Relaxed surfaces of Rb2Lu2Ti3O10 (Pc)

Miller indices refer to the conventional cell with roughly a = 15.7 Å, b = 5.3 Å, c = 5.4 Å, beta = 99.9°. A slab's termination, or an adsorbate's site, needn't be the most stable one. Unless it was free, the lattice is the bulk crystal's, which may come from another functional.

A (100) slab (4 Lu, 20 O, 4 Rb and 6 Ti atoms), relaxed in r2SCAN with the first 14 atoms held:
34
Lattice="5.3414 0 0 0 5.4527 0 0 0 28.7013" pbc="T T F"
Lu 1.425 0.529 12.214
Lu 3.916 3.255 12.214
O 0.723 2.661 12.464
O 4.619 5.387 12.464
O 2.951 1.738 13.701
O 2.39 4.465 13.701
Ti 4.073 0.339 14.224
Ti 1.269 3.066 14.224
O 0.353 1.164 14.659
O 4.988 3.891 14.659
O 3.453 0.16 16.056
O 1.888 2.886 16.056
Lu 1.395 0.684 16.511
Lu 3.947 3.41 16.511
Rb 1.233 0.252 7.889
Rb 4.108 2.978 7.889
O 3.826 0.264 8.486
O 1.515 2.991 8.486
Ti 4.051 0.235 10.209
Ti 1.29 2.961 10.209
O 0.326 1.214 10.318
O 5.016 3.941 10.318
O 2.893 1.737 10.889
O 2.448 4.463 10.889
O 5.177 1.957 17.732
O 0.165 4.683 17.732
O 2.473 1.591 18.282
O 2.869 4.318 18.282
Ti 4.02 0.476 18.393
Ti 1.322 3.202 18.393
O 4.234 0.483 20.119
O 1.108 3.21 20.119
Rb 1.481 0.471 20.689
Rb 3.861 3.198 20.689

A (11-2) slab (20 Lu, 100 O, 20 Rb and 30 Ti atoms), relaxed in r2SCAN with the first 63 atoms held:
170
Lattice="11.994 0 0 -5.8839 15.3313 0 0 0 28.1402" pbc="T T F"
O 0.543 4.111 11.855
O 7.082 12.045 11.897
O 3.045 13.635 11.91
O 0.695 12.048 12.096
O 0.641 14.875 12.084
Ti 8.627 0.073 12.494
O 10.446 0.508 12.485
O 8.849 5.966 12.463
Rb -3.261 9.129 12.458
Ti 2.672 11.397 12.468
O 7.993 1.907 12.589
Ti 8.644 4.25 12.58
Rb 2.489 6.603 12.625
O 2.476 9.661 12.608
O 4.552 11.498 12.626
O 3.82 0.513 12.806
Lu 2.674 2.365 12.825
Lu -3.308 13.398 12.763
O -1.994 11.502 12.906
O 4.637 3.573 13.233
O 0.602 1.917 13.3
O 10.348 3.575 13.378
Rb 6.394 6.618 13.693
O 6.424 9.676 13.654
Ti 6.216 11.415 13.72
O 5.572 13.661 13.681
Ti 0.132 0.092 13.769
Ti 0.241 4.268 13.808
Rb 0.146 9.148 13.78
O 0.045 5.987 13.896
Lu 0.471 13.414 13.895
Lu 6.398 2.382 13.985
O 2.125 4.143 14.108
O 7.78 4.146 14.283
O 2.324 12.08 14.325
O -1.713 13.671 14.338
O 2.38 14.907 14.257
O -4.062 12.083 14.524
O -4.117 14.91 14.512
Ti 3.869 0.108 14.922
O 5.689 0.543 14.913
O 4.092 6.001 14.891
Rb 3.976 9.164 14.886
Ti -2.086 11.432 14.896
O 3.235 1.942 15.017
Ti 3.886 4.285 15.008
O -2.282 9.696 15.036
Rb -2.269 6.638 15.053
O -0.206 11.533 15.054
O 11.056 0.548 15.234
Lu 3.929 13.433 15.191
Lu 9.911 2.4 15.253
O 5.242 11.537 15.334
O 7.839 1.952 15.728
O -0.121 3.608 15.661
O 5.591 3.61 15.806
Rb 1.637 6.653 16.121
O 1.667 9.711 16.082
Ti 1.458 11.45 16.148
O 0.814 13.696 16.109
Ti 7.368 0.127 16.197
Ti 7.477 4.303 16.236
Rb 7.383 9.183 16.208
O 10.298 1.245 7.891
Rb 3.552 5.818 8.041
O 3.596 10.479 8.009
O 1.478 0.454 8.078
Lu 0.27 2.112 8.133
O 2.113 3.459 8.428
O 8.168 3.61 8.623
O 2.998 13.594 8.633
Rb -2.381 9.044 8.788
Ti 3.811 11.853 8.992
Ti 3.846 15.278 8.972
O -0.459 3.965 9.109
Ti 9.676 4.38 9.192
O 9.517 6.11 9.166
Lu 3.699 2.317 9.342
Rb 1.346 9.488 9.321
Lu -1.928 13.413 9.345
O 5.147 3.957 9.403
Rb 6.896 6.294 9.432
O -4.151 13.389 9.397
O -0.236 14.801 9.549
O -0.201 12.041 9.577
O 7.251 9.799 9.848
O 5.483 11.982 9.768
O 5.36 14.836 9.8
Ti -4.526 15.194 9.81
O 1.624 5.916 9.913
O 3.21 0.33 10.073
Ti 1.32 4.232 10.06
O -2.663 11.441 10.135
Ti 7.407 11.527 10.124
O 0.702 1.797 10.189
O 8.57 0.577 10.273
Lu 7.424 2.459 10.317
Lu 1.334 13.431 10.325
O 2.738 11.488 10.441
O 5.354 1.901 10.911
O 9.445 3.553 10.901
O 3.029 3.504 10.978
Rb 4.855 9.219 10.979
O -0.761 9.599 11.13
Rb -0.774 6.701 11.229
Ti 4.954 0.09 11.263
Ti 4.994 4.273 11.256
O 4.801 5.998 11.331
Ti -0.97 11.345 11.254
O -1.674 13.578 11.387
Lu 5.264 13.457 11.529
Lu -0.804 2.333 11.603
O 6.887 4.143 11.641
O -4.88 14.787 11.84
Lu 1.494 2.387 16.343
Lu -4.324 13.4 16.292
O 7.264 6.008 16.446
O 9.289 4.077 16.614
O 3.038 4.182 16.725
O -2.244 14.928 16.734
O -2.509 12.068 16.803
O 5.532 13.673 16.764
O 3.13 12.172 16.944
O 3.075 14.975 16.981
O 0.999 0.487 17.273
Ti 4.991 11.36 17.305
Ti 11.175 0.105 17.414
O 10.5 1.904 17.393
Rb -0.782 9.073 17.422
Lu 4.943 2.457 17.475
O 4.838 9.649 17.499
Lu -0.866 13.29 17.643
O 6.449 0.886 17.71
Ti -0.991 4.228 17.725
O -0.855 5.979 17.696
O 6.934 11.69 17.705
O 0.499 11.504 17.777
Rb 4.965 6.723 17.877
O 2.905 2.031 18.089
O 6.98 3.601 18.136
O 0.817 3.678 18.235
Ti 2.862 0.166 18.347
Lu 8.764 2.233 18.521
Ti 2.565 4.249 18.516
O -3.817 13.867 18.594
O -3.083 9.651 18.74
Ti -3.26 11.374 18.734
O 2.45 5.922 18.912
Lu 2.945 13.505 18.852
Rb 8.593 6.377 19.043
O 4.426 3.918 19.092
O 4.59 12.015 19.076
O 5.021 14.796 19.097
O 4.404 0.067 19.241
O 9.973 3.861 19.188
O 0.652 13.841 19.151
O -1.489 12.01 19.413
Lu 6.38 13.03 19.408
Ti 6.467 0.3 19.513
O 8.281 0.385 19.615
Ti 0.399 11.437 19.642
Ti 6.121 3.807 19.849
Rb 3.384 9.716 19.963
Rb 0.265 6.828 20.122
O 0.246 9.754 20.144
O 2.017 11.989 20.206
O -4.21 11.708 20.284
O 6.302 2.045 20.369
O 6.67 5.209 20.632
Rb -2.33 10.213 21.525

A (010) slab (8 Lu, 40 O, 8 Rb and 12 Ti atoms), relaxed in r2SCAN with the first 28 atoms held:
68
Lattice="5.4527 0 0 -2.4776 15.3297 0 0 0 26.2626" pbc="T T F"
O 2.637 1.791 11.243
Rb 0.228 6.486 11.635
O 0.246 9.544 11.611
Lu 0.435 2.245 11.737
Lu 3.255 13.278 11.706
Ti 2.956 4.134 11.811
Ti 0.233 11.281 11.838
Rb 2.95 9.014 11.915
Ti 0.339 15.288 11.863
O 2.967 5.851 12.036
O -0.066 13.528 12.409
O 0.915 0.393 12.778
O -1.497 11.38 12.823
O 4.432 3.447 12.971
O 1.706 3.447 13.291
O 1.229 11.38 13.439
O 3.642 0.393 13.485
O 2.661 13.528 13.854
O 0.24 5.851 14.226
Rb 0.224 9.014 14.348
Ti 2.959 11.281 14.425
Ti -2.387 15.288 14.4
Lu 3.162 2.245 14.526
Ti 0.229 4.134 14.451
Rb 2.954 6.486 14.628
Lu 0.529 13.278 14.556
O 2.973 9.544 14.652
O -0.089 1.791 15.02
O 1.229 12.022 8.082
O 1.821 3.41 8.153
Rb 2.972 6.066 8.273
O 3.613 0.115 8.389
O -1.996 13.689 8.367
Rb 0.163 9.454 8.571
O 0.226 5.68 8.688
O 2.92 9.937 8.858
Ti 2.686 11.634 9.084
Lu 0.066 13.495 9.064
Lu 3.097 2.098 9.214
Ti 0.426 4.023 9.159
Ti 2.791 15.211 9.204
O -0.027 1.79 9.479
O 4.044 3.864 10.181
O -1.014 12.003 10.245
O -1.038 14.927 10.385
O 1.74 11.938 10.715
O 1.294 4.049 10.786
O 1.783 14.707 10.753
O 4.021 4.049 15.477
O -0.986 11.938 15.548
O -0.943 14.707 15.509
O 1.689 14.927 15.878
O 1.713 12.003 16.017
O 1.318 3.864 16.082
O 2.7 1.79 16.783
Lu 0.371 2.098 17.049
Ti 3.152 4.023 17.104
Ti 0.065 15.211 17.059
Ti -0.04 11.634 17.179
Lu 2.792 13.495 17.199
O 0.194 9.937 17.405
O 2.952 5.68 17.575
Rb 2.89 9.454 17.691
O 0.887 0.115 17.874
O 0.731 13.689 17.896
Rb 0.246 6.066 17.989
O 4.547 3.41 18.109
O -1.497 12.022 18.181

A (11-2) slab (20 Lu, 100 O, 20 Rb and 30 Ti atoms), relaxed in r2SCAN with the first 63 atoms held:
170
Lattice="11.994 0 0 -5.8839 15.3313 0 0 0 27.9728" pbc="T T F"
Ti 8.627 0.073 12
O 10.446 0.508 11.991
O 8.849 5.966 11.969
Rb -3.261 9.129 11.964
Ti 2.672 11.397 11.974
O 7.993 1.907 12.095
Ti 8.644 4.25 12.086
Rb 2.489 6.603 12.131
O 2.476 9.661 12.114
O 4.552 11.498 12.132
O 3.82 0.513 12.312
Lu 2.674 2.365 12.331
Lu -3.308 13.398 12.269
O -1.994 11.502 12.412
O 4.637 3.573 12.739
O 0.602 1.917 12.806
O 10.348 3.575 12.884
Rb 6.394 6.618 13.199
O 6.424 9.676 13.16
Ti 6.216 11.415 13.226
O 5.572 13.661 13.187
Ti 0.132 0.092 13.275
Ti 0.241 4.268 13.314
Rb 0.146 9.148 13.286
O 0.045 5.987 13.402
Lu 0.471 13.414 13.401
Lu 6.398 2.382 13.491
O 2.125 4.143 13.614
O 7.78 4.146 13.789
O 2.324 12.08 13.831
O -1.713 13.671 13.844
O 2.38 14.907 13.763
O -4.062 12.083 14.03
O -4.117 14.91 14.018
Ti 3.869 0.108 14.428
O 5.689 0.543 14.419
O 4.092 6.001 14.397
Rb 3.976 9.164 14.392
Ti -2.086 11.432 14.402
O 3.235 1.942 14.523
Ti 3.886 4.285 14.514
O -2.282 9.696 14.542
Rb -2.269 6.638 14.559
O -0.206 11.533 14.56
O 11.056 0.548 14.74
Lu 3.929 13.433 14.697
Lu 9.911 2.4 14.759
O 5.242 11.537 14.84
O 7.839 1.952 15.234
O -0.121 3.608 15.167
O 5.591 3.61 15.312
Rb 1.637 6.653 15.627
O 1.667 9.711 15.588
O 0.814 13.696 15.615
Ti 7.368 0.127 15.703
Ti 7.477 4.303 15.742
Rb 7.383 9.183 15.714
Ti 1.458 11.45 15.654
O 7.282 6.022 15.83
Lu -4.287 13.45 15.829
Lu 1.64 2.417 15.919
O 9.362 4.179 16.042
O -2.378 14.942 16.191
O 3.632 10.555 7.455
O 9.886 1.54 7.571
O 9.864 5.247 8.026
Rb 3.81 6.251 8.047
O 3.093 13.682 8.141
O 7.947 3.303 8.18
Rb -2.379 9.317 8.163
Ti 9.737 3.569 8.384
Ti 9.727 0.108 8.515
Ti 3.833 11.91 8.469
O 3.086 0.24 8.7
Rb 1.312 9.624 8.708
Rb 7.327 5.873 8.824
Lu -1.931 13.504 8.758
O -4.22 13.498 8.883
O 5.076 3.955 8.956
O 1.488 5.505 8.985
Lu 3.723 2.245 9.111
O -0.364 3.231 9.055
O -0.192 12.108 9.061
O 7.253 9.924 9.215
O -0.198 14.851 9.171
O 5.481 12.117 9.278
O 5.519 15.22 9.323
Ti -4.547 15.261 9.539
O -2.665 11.554 9.595
Ti 7.41 11.622 9.609
Ti 1.203 3.966 9.734
O 8.523 0.507 9.846
Lu 1.404 13.44 9.798
Lu 7.326 2.376 9.923
O 2.751 11.512 9.902
O 1.615 1.848 9.993
Rb -0.953 6.438 10.303
O 9.371 3.448 10.359
O 5.216 1.833 10.486
Rb 4.957 9.239 10.538
O -0.799 9.641 10.537
O 3.073 3.743 10.565
Ti -0.982 11.374 10.748
Ti 4.976 4.394 10.801
O 4.841 6.135 10.753
O -1.778 13.691 10.821
Ti -0.822 15.322 10.909
Lu 5.22 13.462 11.049
Lu -0.838 2.357 11.081
O 6.853 4.141 11.162
O 3.073 13.659 11.348
O -4.802 14.781 11.297
O 0.452 4.206 11.372
O 7.108 12.007 11.416
O 0.716 12.067 11.59
O 0.728 14.841 11.679
O -2.505 12.011 16.198
O 3.166 4.056 16.253
O 5.545 13.747 16.324
O 3.137 12.158 16.462
O 3.086 14.958 16.465
Ti 11.039 0.178 16.846
O 10.356 1.945 16.825
Ti 5.092 11.516 16.923
O 0.849 0.69 16.975
Lu 4.846 2.455 16.974
Rb -1.025 9.118 17.009
Ti -1.014 4.18 17.121
Lu -1.007 13.281 17.094
O 6.471 0.878 17.237
O 4.938 9.792 17.191
O 0.462 11.514 17.247
O 6.953 11.765 17.182
O -0.888 5.898 17.323
Rb 4.91 6.454 17.31
O 0.778 3.583 17.564
O 7.134 3.624 17.592
O 2.879 1.992 17.702
O -3.626 13.744 17.942
Ti 2.746 0.196 18.325
Lu 8.716 2.035 18.275
O -3.464 9.71 18.34
Ti -3.395 11.46 18.396
Lu 2.755 13.325 18.389
Ti 2.538 4.114 18.477
O 2.434 5.853 18.492
Rb 2.624 9.207 18.548
O 4.55 3.854 18.627
Rb 8.652 6.673 18.557
O 4.726 12.367 18.634
O 0.518 13.797 18.633
O 10.936 0.069 18.665
O 10.381 3.416 18.848
O -1.593 12 18.831
O 4.46 0.216 18.948
Ti 6.405 0.224 19.02
Lu 0.292 2.034 19.015
Lu 6.504 13.58 18.998
Ti 0.231 11.349 19.139
O 8.261 0.099 19.167
Ti 6.282 3.847 19.285
O 0.116 9.656 19.409
O 1.492 0.281 19.625
O 1.933 11.792 19.621
O 6.814 2.135 19.76
O -4.416 11.957 19.828
O 1.659 3.481 19.914
Rb 6.071 9.841 19.909
O 6.796 5.331 19.953
Rb 0.198 5.962 20.056

A (110) slab (12 Lu, 60 O, 12 Rb and 18 Ti atoms), relaxed in r2SCAN with the first 45 atoms held:
102
Lattice="5.4527 0 0 -2.4776 16.2337 0 0 0 30.8605" pbc="T T F"
O 3.955 9.09 12.426
Rb 2.954 3.874 12.52
O 4.078 1.209 12.631
O -0.066 11.255 12.741
Ti 0.339 13.097 12.805
O 0.16 15.031 12.823
O 1.351 1.082 12.994
O 1.229 8.887 13.008
Rb 0.224 6.354 13.088
Lu -2.042 15.298 13.438
O 2.973 6.754 13.549
O -1.562 13.206 13.812
Ti 2.959 8.47 13.906
Ti 2.956 0.823 14.13
O 2.661 10.779 14.106
O 1.164 12.974 14.48
Rb 0.228 3.102 14.737
Lu 0.529 10.312 14.687
O 2.967 2.371 14.908
O 1.955 16.026 15
O -0.989 8.708 15.216
Ti 3.066 12.262 15.201
O -0.772 15.921 15.302
O 1.737 8.564 15.629
O 0.246 5.998 15.721
Rb 2.95 5.397 15.833
O -0.988 11.399 16.088
Lu 0.684 14.38 16.072
O 2.886 13.788 16.389
Ti 0.233 7.563 16.507
O 1.738 11.214 16.618
Ti -2.248 16.188 16.623
O 0.24 1.65 16.976
Lu 3.255 9.493 17.04
O 3.955 7.333 17.47
Rb 2.954 2.117 17.564
O 1.6 15.685 17.675
O -0.066 9.497 17.785
Ti 0.339 11.339 17.849
O 0.16 13.273 17.867
O -1.126 15.558 18.038
Rb 0.224 4.597 18.132
O 1.229 7.13 18.052
Lu -2.042 13.54 18.482
O 2.973 4.997 18.593
Rb 0.239 8.936 7.41
O 1.973 1.745 7.824
O 3.039 9.205 8.048
O 1.236 11.325 8.131
Lu 0.62 0.356 8.805
Ti 2.731 10.675 8.917
O -1.864 12.475 8.945
O 2.067 15.017 9.079
Ti 2.891 2.361 9.233
Rb 0.175 4.829 9.428
O 2.857 4.082 9.522
O -0.694 14.944 9.469
O 4.544 1.579 9.789
Lu 0.2 12.11 9.776
Ti 3.252 13.969 10.04
Rb 2.985 7.461 10.32
O -1 10.42 10.272
O 1.806 1.361 10.406
O 0.274 7.805 10.545
O 1.719 10.408 10.585
Lu 0.826 15.809 10.888
O 1.616 13.119 11.348
Ti 0.207 9.31 11.436
O -1.088 13.091 11.359
O 2.952 15.624 11.371
Ti 0.205 1.672 11.659
O 0.224 3.409 11.862
Lu 3.25 11.25 12.054
O -1.631 11.387 18.693
Ti 2.936 6.727 18.878
O 2.672 8.964 19.172
Ti 0.46 15.38 19.215
O 1.113 11.144 19.566
Lu 0.594 8.662 19.667
Rb 0.225 1.353 19.949
O 2.956 0.665 20.036
O 2.034 14.458 19.985
O -0.957 7.003 20.149
Ti 3.002 10.672 20.182
O -0.677 14.16 20.379
O 0.156 4.154 20.815
O 1.756 6.719 20.834
O -0.985 9.648 21.011
O 2.968 12.193 21.126
Ti 0.092 5.849 21.243
Lu 0.774 12.741 21.217
Rb 2.904 3.782 21.353
Ti 3.114 14.466 21.586
O 1.674 9.389 21.714
Lu 3.342 7.904 21.955
O -1.987 16.05 22.167
O 4.43 6.072 22.594
Ti 0.081 9.94 22.589
O 1.712 14.033 22.603
O -0.019 11.667 22.822
Rb 3.113 0.141 23.078
O -0.931 8.829 23.5

A (110) slab (12 Lu, 60 O, 12 Rb and 18 Ti atoms), relaxed in r2SCAN with the first 44 atoms held:
102
Lattice="5.4527 0 0 -2.4776 16.2337 0 0 0 30.9214" pbc="T T F"
Lu 3.255 11.25 12.248
O 3.955 9.09 12.679
Rb 2.954 3.874 12.773
O 4.078 1.209 12.883
O -0.066 11.255 12.994
Ti 0.339 13.097 13.058
O 0.16 15.031 13.075
O 1.351 1.082 13.247
Rb 0.224 6.354 13.34
O 1.229 8.887 13.261
Lu -2.042 15.298 13.691
O 2.973 6.754 13.801
O -1.562 13.206 14.065
Ti 2.959 8.47 14.159
Ti 2.956 0.823 14.383
O 2.661 10.779 14.359
O 1.164 12.974 14.733
Lu 0.529 10.312 14.94
Rb 0.228 3.102 14.99
O 2.967 2.371 15.161
O 1.955 16.026 15.252
O -0.989 8.708 15.469
Ti 3.066 12.262 15.454
O -0.772 15.921 15.555
O 1.737 8.564 15.881
O 0.246 5.998 15.974
Rb 2.95 5.397 16.086
O -0.988 11.399 16.34
Lu 0.684 14.38 16.325
O 2.886 13.788 16.642
Ti 0.233 7.563 16.76
O 1.738 11.214 16.87
Ti -2.248 16.188 16.876
O 0.24 1.65 17.229
Lu 3.255 9.493 17.292
O 3.955 7.333 17.723
Rb 2.954 2.117 17.817
O 1.6 15.685 17.927
O -0.066 9.497 18.038
Ti 0.339 11.339 18.102
O 0.16 13.273 18.119
O 1.229 7.13 18.305
O -1.126 15.558 18.291
Rb 0.224 4.597 18.384
O -0.693 15.859 7.301
Rb 0.319 8.308 7.777
O 1.728 2.386 8.247
O -0.032 13.054 8.169
Ti 0.31 14.741 8.237
O 1.327 10.602 8.362
O 3.152 8.619 8.601
Lu 0.62 0.537 8.838
Ti 2.815 10.19 9.237
O 1.923 15.234 9.163
Rb 0.216 4.806 9.537
O 2.765 12.473 9.515
Ti 2.842 2.594 9.597
O -0.74 15.136 9.794
Lu 0.549 11.926 9.877
O 4.499 1.683 10.082
O 2.911 4.269 10.064
O -0.943 10.435 10.449
Ti 3.195 13.917 10.457
O 1.776 1.454 10.676
O 0.248 7.727 10.841
Rb 2.962 7.121 10.86
O 1.794 10.21 10.911
Lu 0.777 16.015 11.239
O -0.957 13.068 11.418
O 2.849 15.534 11.627
Ti 0.199 9.25 11.685
O 1.731 13.068 11.772
Ti 0.207 1.741 11.879
O 0.229 3.447 12.15
Lu 3.369 13.569 18.719
O 2.963 5.011 18.971
Ti 2.935 6.763 19.124
O -1.446 11.528 19.205
O 2.765 8.979 19.41
Ti 0.41 15.269 19.472
O 1.255 11.171 19.749
Lu 0.656 8.78 19.972
O 1.829 14.123 20.248
O 2.954 0.534 20.369
O -0.895 7.002 20.414
O -0.881 14.209 20.531
Rb 0.213 0.86 20.568
Ti 3.029 10.577 20.681
O 1.851 6.839 21.082
Lu 0.027 12.368 21.127
O 0.191 4.297 21.341
O -0.87 9.694 21.292
Rb 2.941 3.64 21.429
Ti 0.211 6.027 21.598
O 1.943 9.583 21.793
O 3.458 12.097 21.817
Lu 3.429 8.023 22.028
Ti 2.622 13.837 21.961
O 1.085 13.246 22.697
O 3.009 15.298 22.821
O -0.686 6.647 23.018
Rb 0.194 15.684 23.407
